Relaxed crystal structures

Ta2V2C3 (C2/m), relaxed in revTPSS:
{"group": "C2/m", "cell": {"a": 10.24, "b": 3.054, "c": 5.178, "beta": 105.25}, "sites": [["Ta", "4i", 0.3821, 0, 0.1418], ["V", "4i", 0.1439, 0, 0.3552], ["C", "2a", 0, 0, 0], ["C", "4i", 0.2492, 0, 0.747]]}
